Relaxed structures from a DFT study of an N vacancy near the interface of Si3N4 on the polar faces of Al0.25Ga0.75N

They can include metastable forms and reference structures, such as a clean host or a free molecule. Learned potentials proposed many of the starting structures, and made any amorphous part.

A periodic cell (Al20Ga55H21N145Si50, charge +1), relaxed in HSE06:
291
Lattice="11.4786 0 0 -0.4415 11.4701 0 -0.3003 -0.2072 23.7841" pbc="T T T"
H 7.212 10.396 0.063
N 10.157 1.179 0.439
N 6.73 1.724 0.592
N 9.107 4.331 0.656
N 3.741 2.755 0.831
N 0.709 3.502 0.804
N 6.051 5 0.796
N -0.081 6.604 0.772
N 2.117 8.92 0.83
N 10.548 9.653 0.845
N 1.623 0.42 0.942
N 8.277 7.337 0.924
N 5.219 8.06 0.89
N 4.444 11.233 0.898
N 3.054 5.829 0.986
N 7.484 10.392 1.039
Ga 8.682 2.416 1.123
Al 0.384 1.68 1.338
Al 9.262 10.941 1.331
Ga 5.58 3.17 1.383
Ga 10.888 4.791 1.443
Ga 1.756 7.079 1.422
Ga 10.075 7.868 1.448
Ga 3.902 9.416 1.399
Al 0.824 10.191 1.412
Ga 3.338 0.914 1.452
Ga 2.497 4.127 1.474
Ga 7.808 5.534 1.452
Al 4.718 6.283 1.468
Ga 6.97 8.594 1.54
Ga 6.604 0.145 1.755
N 8.697 2.467 3.145
N 9.209 10.915 3.244
N 0.315 1.748 3.255
N 5.643 3.284 3.32
N 10.917 4.804 3.339
N 0.839 10.074 3.32
N 3.461 0.957 3.396
N 2.537 4.052 3.412
N 7.797 5.524 3.365
N 4.799 6.325 3.375
N 1.701 7.112 3.397
N 10.055 7.839 3.366
N 6.927 8.598 3.447
N 3.881 9.336 3.364
N 6.545 0.191 3.58
Ga 1.649 0.442 3.919
Ga 10.055 1.23 3.917
Ga 9.154 4.245 3.937
Al 3.01 5.826 3.93
Ga 6.971 2.03 4.011
Ga 3.864 2.751 3.996
Ga 0.771 3.498 3.983
Al 6.056 5.043 3.962
Ga -0.068 6.584 4.004
Ga 8.29 7.315 4.009
Al 5.182 8.084 4.003
Al 2.126 8.858 3.986
Ga 10.541 9.642 3.96
Ga 7.484 10.375 4.055
Ga 4.285 11.127 4.071
N 6.08 5.023 5.841
N 2.978 5.831 5.845
N 1.668 0.455 5.883
N 10.063 1.221 5.868
N 6.968 1.962 5.939
N 3.877 2.744 5.926
N 0.753 3.527 5.922
N 9.221 4.269 5.88
N -0.057 6.541 5.943
N 8.304 7.337 5.929
N 5.169 8.124 5.88
N 2.151 8.847 5.885
N 10.521 9.644 5.895
N 7.417 10.426 5.97
N 4.34 11.119 6.002
Al 6.528 0.197 6.542
Ga 8.748 2.486 6.538
Ga 2.546 4.042 6.524
Al 10.955 4.783 6.517
Ga 7.847 5.53 6.496
Ga 4.753 6.31 6.505
Al 1.701 7.085 6.479
Ga 10.09 7.86 6.534
Ga 6.949 8.617 6.529
Al 3.874 9.352 6.531
Ga 0.82 10.137 6.548
Ga 3.426 0.959 6.567
Ga 0.356 1.724 6.554
Ga 5.639 3.257 6.556
Ga 9.205 10.911 6.563
N 6.524 0.207 8.437
N 10.969 4.773 8.406
N 7.811 5.531 8.423
N 1.711 7.083 8.362
N 3.913 9.317 8.409
N 3.409 0.991 8.516
N 0.397 1.687 8.514
N 8.747 2.489 8.462
N 5.617 3.274 8.497
N 2.595 3.993 8.474
N 4.816 6.3 8.458
N 10.087 7.9 8.466
N 6.931 8.61 8.457
N 0.835 10.181 8.507
N 9.202 10.911 8.498
Ga 9.183 4.298 9.035
Ga -0.055 6.588 9.004
Ga 8.299 7.336 9.009
Al 5.208 8.073 9.021
Ga 10.076 1.227 9.121
Ga 6.971 1.987 9.098
Al 3.882 2.744 9.099
Ga 0.825 3.502 9.121
Al 6.094 5.022 9.054
Ga 3.008 5.803 9.07
Ga 2.141 8.845 9.089
Ga 7.417 10.398 9.083
Ga 4.298 11.124 9.061
Al 1.703 0.444 9.154
Ga 10.548 9.684 9.179
N 6.122 4.989 10.943
N -0.032 6.629 10.92
N 8.329 7.357 10.91
N 5.205 8.067 10.897
N 3.899 2.747 10.987
N 9.184 4.303 10.95
N 2.956 5.829 11.011
N 2.173 8.797 11.041
N 7.428 10.402 11.039
N 4.264 11.04 10.997
N 1.68 0.445 11.063
N 10.06 1.292 11.055
N 7.038 1.972 11.062
N 0.809 3.483 11.114
N 10.549 9.748 11.183
Ga 10.958 4.854 11.512
Ga 4.77 6.26 11.54
Ga 6.977 8.584 11.535
Ga 6.465 0.157 11.584
Al 0.35 1.693 11.636
Al 8.784 2.576 11.593
Ga 5.662 3.214 11.611
Ga 7.855 5.603 11.596
Al 1.658 7.065 11.627
Ga 10.083 7.893 11.564
Al 3.922 9.254 11.565
Ga 3.465 0.952 11.697
Ga 2.6 4.042 11.746
Ga 9.129 11.02 11.749
Ga 0.935 10.11 11.822
H 0.242 1.45 13.21
H 3.68 1.105 13.274
N 6.126 0.038 13.422
N 8.955 2.961 13.399
N 10.795 5.208 13.424
N 4.998 6.096 13.436
N 9.969 7.823 13.449
N 6.975 8.275 13.415
N 8.074 5.758 13.514
N 1.379 7.175 13.485
N 4.065 8.692 13.497
N 2.978 4.227 13.611
N 5.593 3.129 13.719
N 1.578 9.859 13.742
N 9.042 0.021 13.795
H 6.563 3.396 13.919
H -0.017 4.547 13.858
H 4.274 9.623 13.89
Si 9.174 4.578 13.961
Si -0.228 6.854 14.044
Si 8.384 7.413 13.98
Si 5.493 7.609 14
H 0.437 2.628 14.232
Si 4.562 4.629 14.181
Si 2.383 8.364 14.226
H 9.344 10.996 14.345
Si 5.664 1.37 14.446
Si 6.99 11.207 14.478
Si 8.872 1.741 14.579
N 0.55 3.378 14.921
Si 0.892 10.634 15.029
Si 2.158 3.893 15.053
N 7.293 1.399 15.164
N 1.543 0.822 15.381
N 10.669 10.665 15.467
N 9.292 4.336 15.628
N 4.701 0.521 15.749
N 5.715 7.658 15.708
N 8.45 7.87 15.682
N 10.127 1.84 15.782
N 3.334 2.772 15.751
N -0.406 6.803 15.776
N 6.63 10.204 15.789
N 4.706 4.823 15.912
N 2.832 8.068 15.898
Si 10.682 3.45 16.036
Si -0.087 0.796 16.126
Si 3.057 1.182 16.124
N 1.935 5.322 16.084
H 9.067 5.055 16.305
Si 7.038 8.602 16.28
N 1.272 10.015 16.629
Si 9.775 7.521 16.69
Si 4.383 7.917 16.663
Si 5.292 10.888 16.734
H 6.41 2.15 16.947
Si 4.51 3.384 16.857
Si 3.378 5.408 16.909
Si 0.49 5.816 16.919
Si -0.366 10.154 17.066
Si 2.541 9.196 17.259
N 4.274 9.583 17.272
N -0.14 4.18 17.413
N 5.68 2.427 17.613
N 10.348 8.838 17.717
N -0.141 0.247 17.833
N 2.74 1.284 17.806
H 6.814 6.1 17.824
N 4.011 6.66 17.814
N 9.387 6.353 17.873
N 7.051 8.795 18.012
N 6.814 0.134 18.061
H 2.044 0.623 18.129
N 3.419 4.088 18.078
Si 2.602 2.719 18.748
Si 7.981 5.904 18.734
Si 7.331 10.359 18.737
H 9.051 2.75 18.885
Si 10.765 6.467 18.937
N 2.21 8.878 18.925
Si 5.963 1.357 18.995
N 9.978 2.351 19.028
Si -0.272 3.617 19.037
Si 10.383 0.689 19.248
N 8.282 4.395 19.333
N 8.96 10.631 19.314
Si 4.328 5.998 19.444
Si 10.146 9.222 19.404
N 1.075 2.665 19.528
Si 6.473 8.094 19.536
N 4.967 0.156 19.866
N -0.035 5.178 19.864
N 4.911 7.596 19.901
N 5.41 4.803 20.009
N 3.584 2.458 20.117
N 7.566 6.95 20.118
N 10.08 7.661 20.065
Si 3.267 8.058 20.076
N 6.495 9.741 20.225
Si 1.748 10.048 20.154
N 6.331 2.44 20.314
Si 7.057 4.04 20.326
N 2.777 6.352 20.319
N 0.042 9.856 20.257
N 2.211 0.246 20.5
Si 3.741 0.895 20.724
Si 4.843 3.356 20.678
Si 4.88 10.275 20.85
Si 1.109 1.535 20.863
H -0.303 10.612 20.861
N 11.025 0.831 21.034
Si 1.206 5.864 20.953
N 3.281 9.482 21.073
Si 8.816 7.405 21.235
H 0.262 8.11 21.374
Si 7.426 10.202 21.709
N 8.46 0.393 21.845
H 7.648 1.005 21.774
N 0.631 7.291 21.838
N 8.395 8.869 22.046
N 7.276 4.277 22.085
Si 9.878 1.282 22.318
N 1.646 2.377 22.297
N 10.12 3.062 22.332
N 4.468 3.72 22.317
N 9.474 6.036 22.283
N 5.729 10.638 22.336
N 4.126 1.071 22.386
N 0.756 4.981 22.403
H 5.485 6.179 22.425
Si 8.905 4.39 22.66
Si 0.361 3.417 22.84
Si 5.743 4.781 22.827
Si -0.34 6.269 22.812
Si 3.328 2.528 22.892
Si 5.356 0.346 23.305
H 1.825 8.649 23.593
H 10.166 9.393 23.608
H 7.986 7.223 23.693
H 4.953 7.843 23.655

A periodic cell (Al20Ga55H21N145Si50, net moment 1 μB), relaxed in HSE06:
291
Lattice="11.4786 0 0 -0.4415 11.4701 0 -0.3003 -0.2072 23.7841" pbc="T T T"
H 7.299 10.3 0.02
N 10.194 1.205 0.473
N 0.017 6.61 0.601
N 9.162 4.405 0.679
N 6.985 1.982 0.796
N 3.83 2.723 0.828
N 0.743 3.526 0.834
N 6.08 5.032 0.766
N 10.555 9.676 0.835
N 4.298 11.08 0.757
N 8.298 7.372 0.928
N 5.236 8.045 0.914
N 2.112 8.895 0.854
N 1.63 0.415 0.953
N 3.089 5.81 0.968
N 7.466 10.421 1.006
Ga 8.736 2.498 1.24
Al 9.247 10.97 1.319
Ga 6.532 0.274 1.414
Ga 3.358 0.897 1.425
Al 0.402 1.681 1.351
Ga 5.684 3.194 1.395
Ga 10.936 4.859 1.414
Ga 7.825 5.573 1.444
Ga 1.778 7.051 1.397
Ga 10.128 7.857 1.359
Al 0.832 10.188 1.422
Ga 2.571 4.096 1.458
Al 4.754 6.272 1.456
Ga 6.979 8.632 1.546
Ga 3.889 9.332 1.485
N 9.222 10.937 3.236
N 0.353 1.755 3.269
N 8.785 2.513 3.25
N 10.955 4.838 3.323
N 10.094 7.84 3.311
N 0.855 10.075 3.33
N 6.521 0.203 3.364
N 3.489 0.955 3.374
N 5.657 3.321 3.353
N 2.569 4.052 3.405
N 7.82 5.545 3.368
N 4.82 6.328 3.376
N 1.727 7.109 3.387
N 3.891 9.321 3.413
N 6.941 8.612 3.453
Ga 1.682 0.446 3.91
Ga 10.093 1.242 3.938
Ga 6.992 2.01 3.922
Al 3.036 5.826 3.923
Ga 10.541 9.648 3.934
Ga 3.899 2.753 3.983
Ga 0.798 3.516 3.967
Ga 9.193 4.282 3.955
Al 6.082 5.054 3.973
Ga -0.041 6.603 3.999
Ga 8.321 7.34 3.982
Al 5.208 8.079 4.011
Al 2.134 8.854 3.997
Ga 7.447 10.434 3.966
Ga 4.339 11.142 4.027
N 2.996 5.838 5.849
N 1.691 0.458 5.885
N 10.093 1.224 5.891
N 6.984 1.954 5.895
N 3.892 2.746 5.925
N 0.771 3.539 5.92
N 9.245 4.295 5.903
N 6.103 5.039 5.857
N -0.037 6.554 5.946
N 8.329 7.356 5.916
N 5.187 8.126 5.89
N 2.161 8.85 5.897
N 10.531 9.649 5.883
N 7.418 10.452 5.917
N 4.365 11.126 5.979
Al 6.543 0.209 6.525
Ga 8.756 2.494 6.509
Ga 5.665 3.254 6.527
Ga 2.566 4.046 6.517
Al 10.978 4.796 6.521
Ga 7.868 5.554 6.496
Ga 4.77 6.317 6.511
Al 1.719 7.09 6.487
Ga 10.108 7.87 6.531
Ga 6.97 8.641 6.501
Al 3.891 9.361 6.519
Ga 0.829 10.144 6.543
Ga 9.206 10.913 6.539
Ga 3.449 0.96 6.556
Ga 0.382 1.732 6.552
N 6.534 0.211 8.429
N 10.988 4.784 8.416
N 7.824 5.548 8.431
N 1.725 7.091 8.376
N 6.942 8.621 8.444
N 3.921 9.323 8.409
N 3.421 0.994 8.517
N 0.414 1.692 8.521
N 8.754 2.496 8.451
N 5.63 3.279 8.484
N 2.609 4.001 8.477
N 4.826 6.31 8.47
N 10.102 7.905 8.472
N 0.844 10.185 8.515
N 9.207 10.908 8.489
Ga 9.195 4.305 9.023
Al 6.104 5.027 9.047
Ga -0.04 6.597 9.017
Ga 8.31 7.354 9.01
Al 5.221 8.084 9.025
Ga 10.084 1.229 9.099
Ga 6.977 1.992 9.085
Al 3.897 2.751 9.093
Ga 0.84 3.508 9.121
Ga 3.021 5.809 9.08
Ga 2.153 8.853 9.102
Ga 7.423 10.402 9.078
Ga 4.308 11.128 9.056
Al 1.716 0.447 9.159
Ga 10.558 9.689 9.182
N 9.193 4.309 10.947
N 6.127 4.993 10.941
N -0.018 6.635 10.941
N 8.34 7.375 10.918
N 5.213 8.079 10.913
N 10.064 1.286 11.041
N 3.903 2.755 10.99
N 2.965 5.834 11.025
N 7.427 10.403 11.04
N 4.263 11.04 10.995
N 1.688 0.444 11.083
N 7.035 1.972 11.056
N 0.816 3.486 11.117
N 2.179 8.802 11.07
N 10.557 9.749 11.201
Ga 10.968 4.857 11.513
Ga 4.781 6.266 11.55
Ga 6.462 0.159 11.585
Al 0.35 1.696 11.633
Al 8.784 2.571 11.562
Ga 5.667 3.221 11.624
Ga 7.858 5.616 11.577
Ga 10.095 7.894 11.588
Ga 6.984 8.589 11.563
Al 3.928 9.259 11.596
Ga 3.476 0.96 11.694
Al 1.672 7.066 11.659
Ga 9.128 11.018 11.742
Ga 2.603 4.047 11.759
Ga 0.942 10.11 11.86
H 0.228 1.474 13.208
H 3.72 1.117 13.28
N 6.079 -0.002 13.416
N 8.943 2.934 13.367
N 10.798 5.193 13.441
N 5.006 6.098 13.447
N 8.081 5.768 13.493
N 1.399 7.151 13.528
N 9.993 7.812 13.482
N 6.986 8.271 13.454
N 2.946 4.256 13.63
N 4.062 8.68 13.55
N 5.565 3.13 13.724
N 9.01 -0.021 13.789
N 1.575 9.823 13.813
H 6.534 3.38 13.945
H -0.019 4.524 13.863
Si 9.151 4.556 13.911
H 4.269 9.614 13.937
Si 8.405 7.408 14.01
Si 5.494 7.604 14.039
Si -0.208 6.837 14.081
Si 4.539 4.645 14.2
H 0.434 2.616 14.261
Si 2.387 8.34 14.303
H 9.303 10.96 14.342
Si 5.595 1.336 14.443
Si 8.827 1.703 14.538
Si 6.942 11.175 14.476
N 0.538 3.354 14.968
N 7.252 1.375 15.123
Si 2.164 3.865 15.086
Si 0.918 10.596 15.117
N 1.526 0.802 15.368
N 9.196 4.29 15.573
N 10.698 10.617 15.566
N 10.087 1.788 15.728
N 3.368 2.733 15.692
N 8.488 7.861 15.727
N 4.657 0.462 15.769
N -0.382 6.788 15.832
N 5.703 7.648 15.751
N 6.587 10.175 15.787
N 4.671 4.848 15.928
Si 10.591 3.399 15.983
N 2.807 8.042 15.996
Si -0.097 0.791 16.121
Si 3.024 1.175 16.142
H 9.029 5.07 16.191
N 1.918 5.223 16.191
Si 7.046 8.59 16.294
Si 9.853 7.605 16.747
Si 4.377 7.928 16.729
Si 4.515 3.364 16.828
N 1.343 10.059 16.763
Si 5.273 10.868 16.78
H 6.418 2.095 16.909
Si 0.424 5.646 16.922
Si 3.395 5.408 17.023
Si -0.301 10.219 17.189
N 11.053 4.13 17.422
N 4.257 9.563 17.384
Si 2.529 9.148 17.465
N 5.679 2.385 17.555
H 7.003 6.105 17.67
N 2.591 1.373 17.783
N 10.429 8.89 17.837
N -0.122 0.347 17.861
N 4.024 6.712 17.925
N 6.84 0.138 18.025
N 3.469 4.03 18.043
N 9.569 6.48 17.984
N 7.108 8.785 18.006
H 2.046 0.635 18.198
Si 8.08 6.065 18.68
Si 7.377 10.386 18.724
Si 2.677 2.746 18.791
Si 10.095 3.937 18.892
Si 5.904 1.326 18.989
N 9.678 2.254 19.007
H 8.686 2.238 19.216
N 8.418 4.492 19.249
Si 10.823 6.682 19.239
N 2.066 8.842 19.19
Si 10.382 0.713 19.272
N 8.995 10.696 19.334
Si 10.129 9.324 19.525
Si 4.221 6.345 19.641
Si 6.515 8.14 19.564
N 4.999 -0.031 19.803
N 1.33 3.055 19.846
N -0.418 5.072 19.815
N 3.857 2.314 19.944
N 5.386 4.963 20.018
Si 1.43 7.374 19.999
N 2.457 5.956 20.084
N 7.522 6.888 20.107
N 4.894 7.961 20.092
N 6.426 2.556 20.188
N 9.908 7.82 20.22
N 6.656 9.771 20.166
N 2.154 0.361 20.349
Si 7.098 4.154 20.283
Si 1.728 10.11 20.409
Si 1.15 4.696 20.463
N -0.004 9.931 20.453
Si 3.79 0.763 20.645
Si 4.905 3.408 20.596
Si 4.799 9.775 20.634
Si 1.136 1.626 20.914
N 11.005 0.939 21.018
H -0.364 10.734 20.985
Si 8.71 7.398 21.339
N 3.151 9.922 21.489
N 0.738 7.502 21.723
H 0.167 8.345 21.673
Si 7.264 10.106 21.77
N 8.379 0.295 22.007
N 7.334 4.375 22.032
N 0.757 4.857 22.179
N 9.554 6.038 22.229
N 8.187 8.756 22.202
N 5.534 10.172 22.243
H 7.575 0.841 22.332
N 4.074 0.965 22.324
N 4.505 3.663 22.255
Si 9.819 1.264 22.381
N 1.671 2.321 22.402
N 10.102 3.049 22.375
H 5.435 6.163 22.407
Si -0.173 6.263 22.58
Si 8.95 4.422 22.69
Si 5.75 4.774 22.795
Si 4.053 10.846 22.791
Si 3.423 2.432 22.892
Si 0.364 3.373 22.892
H 1.852 8.637 23.617
H 10.195 9.443 23.597
H 7.95 7.334 23.703
H 4.969 7.882 23.679

A periodic cell (Al20Ga55H21N145Si50, charge -1), relaxed in HSE06:
291
Lattice="11.4786 0 0 -0.4415 11.4701 0 -0.3003 -0.2072 23.7841" pbc="T T T"
H 7.277 10.318 0.016
N 10.195 1.206 0.473
N 0.013 6.602 0.628
N 9.164 4.403 0.682
N 6.985 1.983 0.807
N 3.831 2.723 0.831
N 0.744 3.525 0.839
N 6.082 5.033 0.764
N 10.553 9.674 0.835
N 4.301 11.079 0.759
N 8.297 7.373 0.922
N 5.235 8.044 0.912
N 2.11 8.892 0.86
N 1.63 0.413 0.963
N 3.088 5.809 0.988
N 7.463 10.423 1.002
Ga 8.74 2.498 1.231
Al 0.4 1.682 1.347
Al 9.245 10.971 1.309
Ga 6.53 0.275 1.414
Ga 3.36 0.896 1.42
Ga 5.683 3.198 1.39
Ga 10.935 4.856 1.418
Ga 7.827 5.572 1.438
Ga 1.773 7.05 1.401
Ga 10.127 7.853 1.359
Al 0.83 10.184 1.419
Ga 2.568 4.093 1.458
Al 4.757 6.27 1.453
Ga 6.98 8.633 1.536
Ga 3.887 9.332 1.478
N 9.219 10.936 3.232
N 0.351 1.754 3.269
N 8.784 2.513 3.251
N 10.953 4.835 3.33
N 10.09 7.84 3.314
N 0.852 10.073 3.331
N 6.519 0.202 3.366
N 3.489 0.953 3.373
N 5.655 3.322 3.354
N 2.567 4.049 3.408
N 7.819 5.545 3.366
N 4.822 6.328 3.376
N 1.725 7.108 3.394
N 6.94 8.612 3.447
N 3.889 9.32 3.412
Ga 1.681 0.445 3.903
Ga 10.09 1.241 3.934
Ga 6.991 2.01 3.917
Al 3.036 5.824 3.917
Ga 10.538 9.648 3.931
Ga 3.898 2.751 3.981
Ga 0.796 3.514 3.967
Ga 9.191 4.28 3.953
Al 6.082 5.054 3.97
Ga -0.044 6.601 3.998
Ga 8.318 7.339 3.978
Al 5.207 8.079 4.007
Al 2.132 8.853 3.995
Ga 7.446 10.433 3.961
Ga 4.337 11.14 4.025
N 2.995 5.836 5.847
N 1.689 0.457 5.882
N 10.09 1.222 5.889
N 6.981 1.953 5.893
N 3.89 2.744 5.925
N 0.769 3.537 5.921
N 9.242 4.294 5.903
N 6.1 5.038 5.856
N -0.04 6.553 5.947
N 8.325 7.356 5.914
N 5.185 8.125 5.887
N 2.159 8.849 5.896
N 10.528 9.648 5.881
N 7.415 10.451 5.915
N 4.362 11.124 5.978
Al 6.54 0.209 6.524
Ga 8.753 2.492 6.507
Ga 5.663 3.253 6.526
Ga 2.564 4.045 6.517
Al 10.975 4.794 6.52
Ga 7.865 5.552 6.495
Ga 4.768 6.315 6.51
Al 1.717 7.089 6.484
Ga 10.105 7.87 6.529
Ga 6.967 8.641 6.499
Al 3.888 9.361 6.518
Ga 0.826 10.143 6.54
Ga 9.203 10.912 6.538
Ga 3.447 0.958 6.556
Ga 0.379 1.73 6.551
N 6.53 0.21 8.428
N 8.749 2.494 8.448
N 10.986 4.78 8.413
N 7.819 5.546 8.427
N 1.723 7.089 8.373
N 6.938 8.621 8.441
N 3.918 9.323 8.406
N 3.418 0.993 8.516
N 0.41 1.69 8.519
N 5.626 3.278 8.483
N 2.606 3.999 8.476
N 4.823 6.309 8.468
N 10.099 7.905 8.468
N 0.841 10.183 8.51
N 9.203 10.907 8.487
Ga 9.191 4.303 9.022
Al 6.1 5.026 9.049
Ga -0.043 6.595 9.014
Ga 8.305 7.353 9.007
Al 5.216 8.083 9.025
Ga 10.08 1.227 9.101
Ga 6.973 1.992 9.088
Al 3.893 2.749 9.097
Ga 0.838 3.505 9.124
Ga 3.017 5.807 9.082
Ga 2.149 8.851 9.103
Ga 7.419 10.402 9.082
Ga 4.305 11.126 9.06
Al 1.712 0.444 9.159
Ga 10.555 9.689 9.184
N 9.188 4.307 10.941
N 6.122 4.992 10.941
N -0.022 6.632 10.933
N 8.332 7.373 10.909
N 5.206 8.077 10.909
N 10.059 1.285 11.039
N 3.9 2.754 10.992
N 2.961 5.833 11.024
N 7.422 10.404 11.041
N 4.261 11.038 10.998
N 1.681 0.439 11.075
N 7.03 1.973 11.055
N 0.814 3.481 11.116
N 2.175 8.801 11.066
N 10.553 9.749 11.195
Ga 10.964 4.854 11.516
Ga 6.457 0.161 11.594
Al 0.346 1.691 11.634
Al 8.78 2.572 11.565
Ga 5.662 3.221 11.633
Ga 7.856 5.615 11.581
Ga 4.776 6.264 11.556
Ga 10.09 7.892 11.582
Ga 6.977 8.586 11.562
Al 3.922 9.256 11.601
Ga 3.466 0.957 11.699
Al 1.665 7.065 11.662
Ga 2.599 4.046 11.772
Ga 9.124 11.017 11.752
Ga 0.938 10.107 11.869
H 0.226 1.451 13.204
H 3.675 1.105 13.277
N 6.085 0.02 13.425
N 8.939 2.936 13.365
N 10.792 5.19 13.429
N 5.004 6.098 13.449
N 6.976 8.27 13.445
N 8.077 5.768 13.491
N 1.387 7.156 13.52
N 9.983 7.814 13.462
N 4.056 8.68 13.546
N 2.946 4.26 13.636
N 5.566 3.134 13.732
N 9.014 -0.018 13.792
N 1.575 9.827 13.811
H 6.535 3.39 13.947
H -0.027 4.524 13.867
Si 9.152 4.56 13.917
H 4.258 9.611 13.943
Si 8.4 7.414 14.008
Si 5.489 7.606 14.042
Si -0.223 6.836 14.084
Si 4.532 4.65 14.214
H 0.449 2.609 14.269
Si 2.378 8.335 14.309
H 9.308 10.964 14.348
Si 5.612 1.351 14.468
Si 8.84 1.712 14.547
Si 6.948 11.183 14.485
N 0.539 3.362 14.956
N 7.266 1.383 15.138
Si 2.153 3.894 15.103
Si 0.924 10.601 15.121
N 1.531 0.806 15.374
N 9.195 4.288 15.575
N 10.703 10.621 15.559
N 10.098 1.796 15.73
N 3.367 2.748 15.7
N 5.698 7.656 15.75
N 8.479 7.878 15.711
N 4.663 0.477 15.777
N -0.406 6.78 15.8
N 6.585 10.18 15.789
N 4.667 4.86 15.938
Si 10.608 3.417 15.992
N 2.809 8.044 15.994
Si -0.094 0.791 16.134
Si 3.024 1.19 16.15
H 9.049 5.069 16.2
N 1.904 5.235 16.201
Si 7.044 8.592 16.297
Si 9.844 7.582 16.731
Si 4.372 7.929 16.734
Si 4.511 3.379 16.842
N 1.348 10.054 16.761
Si 5.273 10.869 16.789
H 6.406 2.097 16.916
Si 3.371 5.419 17.034
Si 0.426 5.723 17.018
Si -0.3 10.202 17.182
N 11.052 4.121 17.428
N 4.255 9.567 17.383
Si 2.523 9.142 17.488
N 5.677 2.392 17.568
H 6.951 6.106 17.724
N 2.589 1.381 17.791
N 10.441 8.869 17.823
N -0.122 0.327 17.862
N 4.018 6.719 17.933
N 6.851 0.142 18.032
N 9.525 6.472 17.958
N 7.101 8.787 18.007
N 3.468 4.04 18.058
H 2.038 0.643 18.198
H 8.733 2.193 18.654
Si 8.075 6.061 18.688
Si 7.387 10.38 18.73
Si 2.673 2.755 18.802
Si 10.104 3.936 18.897
Si 5.909 1.325 19.002
N 9.677 2.239 19.02
Si 10.955 6.649 19.107
N 8.409 4.476 19.235
N 2.086 8.851 19.207
Si 10.379 0.702 19.276
N 9.007 10.675 19.33
Si 10.146 9.285 19.518
Si 6.525 8.132 19.57
Si 4.216 6.347 19.655
N 5.005 -0.031 19.809
N -0.427 5.059 19.836
N 1.336 3.061 19.861
N 3.853 2.316 19.954
N 5.393 4.963 20.029
N 2.479 5.971 20.134
N 7.53 6.888 20.123
Si 1.409 7.379 20.074
N 4.902 7.963 20.1
N 6.415 2.547 20.206
N 9.949 7.774 20.176
N 6.661 9.768 20.17
Si 7.112 4.129 20.28
N 2.159 0.363 20.36
N 0.002 9.927 20.45
Si 1.733 10.11 20.408
Si 1.145 4.716 20.466
Si 3.794 0.764 20.649
Si 4.904 3.413 20.598
Si 4.808 9.769 20.638
Si 1.142 1.632 20.915
N 11.01 0.951 21.011
H -0.366 10.723 20.982
Si 8.759 7.4 21.306
N 3.163 9.928 21.498
N 0.769 7.545 21.839
H 0.18 8.374 21.765
Si 7.291 10.1 21.765
N 8.389 0.296 22.002
N 7.344 4.363 22.035
N 0.765 4.869 22.195
N 9.563 6.044 22.25
N 8.239 8.765 22.186
H 7.573 0.853 22.272
N 4.082 0.966 22.331
N 4.508 3.666 22.263
N 5.551 10.169 22.251
Si 9.823 1.274 22.362
N 1.673 2.321 22.412
N 10.11 3.054 22.383
H 5.452 6.168 22.41
Si -0.167 6.277 22.596
Si 8.959 4.43 22.687
Si 5.76 4.774 22.785
Si 4.065 10.845 22.788
Si 3.426 2.434 22.891
Si 0.37 3.382 22.892
H 1.83 8.613 23.621
H 10.184 9.432 23.598
H 7.964 7.328 23.695
H 4.966 7.881 23.677
